Relaxed surfaces of ZnAg2TiTe4 (I-42m)

Miller indices refer to the conventional cell with roughly a = 6.3 Å, c = 12.3 Å. A slab's termination, or an adsorbate's site, needn't be the most stable one. Unless it was free, the lattice is the bulk crystal's, which may come from another functional.

A (001) slab (4 Ag, 8 Te, 2 Ti and 2 Zn atoms), relaxed in r2SCAN with the first 6 atoms held:
16
Lattice="6.2337 0 0 0 6.2337 0 0 0 27.3908" pbc="T T F"
Te 4.659 1.575 11.998
Te 1.575 4.659 11.998
Ag 3.117 0 13.695
Ag 0 3.117 13.695
Te 1.542 1.542 15.393
Te 4.692 4.692 15.393
Te 1.79 1.432 8.93
Te 4.443 4.802 8.93
Ag 0 3.117 10.089
Zn 0 0 10.384
Ti 3.117 3.117 10.454
Ti 0 0 16.936
Zn 3.117 3.117 17.006
Ag 3.117 0 17.302
Te 4.907 1.685 18.461
Te 1.326 4.549 18.461

A (001) slab (4 Ag, 8 Te, 2 Ti and 2 Zn atoms), relaxed in r2SCAN with the first 8 atoms held:
16
Lattice="6.2337 0 0 0 6.2337 0 0 0 25.6932" pbc="T T F"
Te 4.692 1.542 10.3
Te 1.542 4.692 10.3
Ag 3.117 0 11.998
Ag 0 3.117 11.998
Te 1.575 1.575 13.695
Te 4.659 4.659 13.695
Zn 0 0 15.171
Ti 3.117 3.117 15.171
Te 1.514 1.514 7.338
Te 4.719 4.719 7.338
Zn 3.117 3.117 8.724
Ti 0 0 8.787
Te 4.678 1.555 16.712
Te 1.555 4.678 16.712
Ag 3.117 0 18.098
Ag 0 3.117 18.098

A (101) slab (12 Ag, 24 Te, 6 Ti and 6 Zn atoms), relaxed in r2SCAN with the first 22 atoms held:
48
Lattice="7.7261 0 0 -2.6966 11.4078 0 0 0 31.4854" pbc="T T F"
Te 1.212 4.557 12.182
Te 3.726 10.261 12.182
Zn 5.211 1.109 12.945
Zn 0 6.813 12.945
Te 2.729 0.482 13.708
Te 5.244 6.186 13.708
Ag 1.348 2.812 14.344
Ag 3.863 8.516 14.344
Te 6.423 2.296 15.009
Te 1.212 8 15.009
Ti 5.211 4.515 15.743
Ti 0 10.219 15.743
Te 2.756 3.913 16.476
Te 5.27 9.616 16.476
Ag 6.56 0.514 17.141
Ag 1.348 6.218 17.141
Te -1.303 5.666 17.777
Te 1.212 11.37 17.777
Zn 2.697 2.217 18.54
Zn 5.211 7.921 18.54
Te 0.214 1.591 19.303
Te 2.729 7.295 19.303
Te 2.465 10.523 8.016
Te -0.289 4.883 8.184
Te 1.07 1.324 9.056
Te 3.417 6.846 9.149
Ag 3.549 0.375 9.846
Zn 6.46 0.458 9.865
Ag 6.051 6.51 9.854
Ti 2.44 8.997 10.124
Ti -0.138 3.403 10.181
Te 5.048 2.696 10.838
Te -0.069 8.554 10.901
Ag -1.388 11.03 11.396
Ag 3.785 5.416 11.471
Ag 1.531 9.776 20.037
Ag -0.852 4.052 20.117
Te 4.042 3.352 20.602
Te -1.251 8.943 20.619
Ti 2.728 5.523 21.348
Ti -2.464 11.242 21.367
Ag 5.799 6.263 21.523
Ag 1.504 2.681 21.744
Zn 3.828 8.518 21.678
Te 2.814 10.835 22.25
Te 0.396 5.109 22.448
Te 1.549 0.516 23.379
Te 3.855 6.581 23.439
